Tetragonal Rb2MoOBr5 from first principles

This crystal was modelled from Cs2MoOBr5 (I4mm; itself a constructed crystal) by replacing Cs by Rb.

Structure relaxed by HSE06 in our DFT code. Relaxed separately: r2SCAN (our DFT code) and the machine-learned potential MACE-MPA-0.

Computing times, on virtual CPUs of a shared Intel Xeon server
Method | k-points | One run
HSE06 (our DFT code) | 2×2×2 | 2.2 min on 1 CPU
r2SCAN (our DFT code) | 5×5×5 | 4.3 min on 1 CPU
r2SCAN (our DFT code, second run) | 5×5×5 | 2.8 min on 1 CPU
mBEEF (VASP) | 5×5×5 | not given
DD-PBE0 (our DFT code) | 3×3×3 | 4.2 min on 2 CPUs
MACE-MPA-0 | n/a | under 1 s on 1 CPU
PBEsol+DMFT (w2dynamics) | 6×6×6 | not given
One run is the wall time to compute the 9-atom cell from scratch, at fixed geometry with those k-points, plus any analysis of its bands, orbitals and charges, which differs between methods. One run of DD-PBE0 (our DFT code) leaves out the run for its permittivity. Semilocal runs correct the energies, forces and stresses of HSE06 (our DFT code) for a coarse k-mesh, and a single run's time leaves them out. DMFT's k-points and times are for primitive cells, which can have fewer atoms, and one run covers its bands and all the iterations of its loop.

The formation energy's elemental references include the Br2 molecule. The HSE06 k-mesh is coarse, which can put its gap about 0.05 eV off. Bulk Rb2MoOBr5 was computed with parallel spins. At its relaxed geometry under PBEsol, the lower of two antiparallel starts ends within 15 meV per magnetic atom, so the true order is left open.

The crystal is tetragonal (I4mm). Its primitive cell in fractional coordinates:
a, b, c = 7.481, 7.481, 7.481 Å; α, β, γ = 118.84°, 118.84°, 92.02°
O 0.9307 0.9307 0
Br 0.5093 0.5093 0
Br 0.9867 0.5135 0
Br 0.9867 0.9867 0.4732
Br 0.5135 0.9867 0
Br 0.5135 0.5135 0.5268
Mo 0.7712 0.7712 0
Rb 0.5008 0.0008 0.5
Rb 0.0008 0.5008 0.5

Mo has 5 Br at 2.56 to 2.72 and 1 O at 1.66 Å.

Property | HSE06 | r2SCAN | MACE-MPA-0
Band gap (eV) | 2.46 | 1.36 | n/a
Formation energy (eV/atom) | −1.484 | −1.624 | n/a
Spin moment per atom (μB) | 0.11 | 0.11 | n/a
Volume per atom (Å³) | 33.45 | 32.11 | 33.00
Harmonic-mean hole mass (m_e) | n/a | 2.16 | n/a
Highest TO phonon at Γ (cm⁻¹) | 1020 | 976 | 872

The hybrid DD-PBE0 in our DFT code disagrees on the band gap, giving 3.61 eV. Local-orbital LDA in the program SIESTA disagrees on the band gap, giving 0.26 eV. Dynamical mean-field theory (PBEsol+DMFT in w2dynamics; U = 3.7 eV and J = 0.53 eV on Mo d; a static U of 3 eV on Br p and 8 eV on O p) describes the paramagnet at 600 K. Such results depend on U and J, and a gap is typically 0.6 eV off. The paramagnet is an insulator, whose states are 67% Mo d just below the gap and 69% just above. It has a gap of about 0.8 eV and unscreened d moments of up to 0.9 μB.

At 0 K, HSE06 finds a vibration that is very soft or unstable.